Relaxed point defects in Sc3HfN4 (Cmmm)

Each is one defect in a periodic cell, named by the atoms that it adds and removes. Nearby atoms may have rearranged, and its site needn't be the most stable one. Unless it was free, the lattice is the bulk crystal's, which may come from another functional.

One interstitial B atom (BHf8N32Sc24), relaxed in r2SCAN with the lattice free:
65
Lattice="-6.3667 0 -6.3659 6.3667 0 -6.3659 0 -9.1811 6.366" pbc="T T T"
N -0.007 -2.349 -9.545
Sc 0.031 -0.019 -9.545
N 1.55 -4.627 -7.946
N -1.55 -4.524 -7.933
Sc -1.578 -2.265 -7.936
Sc 1.572 -2.347 -7.938
N 1.579 -0.125 -7.921
N -0.008 -6.872 -6.362
Hf -0.008 -4.6 -6.362
N -0.008 -2.356 -6.362
N -3.191 -2.283 -6.371
N 3.176 -2.283 -6.354
Sc -0.008 -0.018 -6.362
Hf 3.176 -0.019 -6.401
Sc 3.176 -4.596 -6.347
Hf -3.191 -0.019 -6.324
Sc -1.596 -6.904 -4.774
Sc 1.568 -6.892 -4.787
N -1.566 -4.627 -4.778
N 1.535 -4.524 -4.791
Sc -4.794 -2.347 -4.787
Sc -1.588 -2.347 -4.787
Sc 1.563 -2.265 -4.789
Sc 4.789 -2.265 -4.789
N -4.788 -0.125 -4.804
N -1.594 -0.125 -4.804
Hf -3.191 -9.159 -3.179
B 3.176 -7.476 -3.179
N -3.191 -6.928 -3.179
N 0.007 -6.851 -3.179
N 3.176 -6.196 -3.179
Sc -3.191 -4.642 -3.179
Hf 0.007 -4.595 -3.179
Hf 6.345 -4.595 -3.179
Sc 3.176 -4.273 -3.179
N -3.191 -2.476 -3.179
N -0.008 -2.349 -3.179
N 3.176 -2.145 -3.179
Hf -3.191 -0.331 -3.179
Sc -0.046 -0.019 -3.179
N -4.759 -9.18 -1.584
N -1.623 -9.18 -1.584
Sc -4.786 -6.904 -1.585
Sc -1.596 -6.904 -1.585
Sc 1.568 -6.892 -1.571
Sc 4.783 -6.892 -1.571
N -1.566 -4.627 -1.58
N 1.535 -4.523 -1.567
Sc -1.588 -2.347 -1.572
Sc 1.563 -2.265 -1.57
N -1.594 -0.125 -1.555
N -3.191 -6.923 0.016
N -0.008 -6.871 0.004
N 3.176 -6.923 -0.009
Hf -0.008 -4.6 0.004
Sc 3.176 -4.596 -0.012
N -0.008 -2.356 0.004
Sc -0.008 -0.018 0.004
N 1.607 -9.18 1.592
N 4.744 -9.18 1.592
Sc -1.584 -6.892 1.579
Sc 1.581 -6.904 1.592
N 1.55 -4.626 1.588
N -1.55 -4.523 1.575
N -0.023 -6.851 3.187
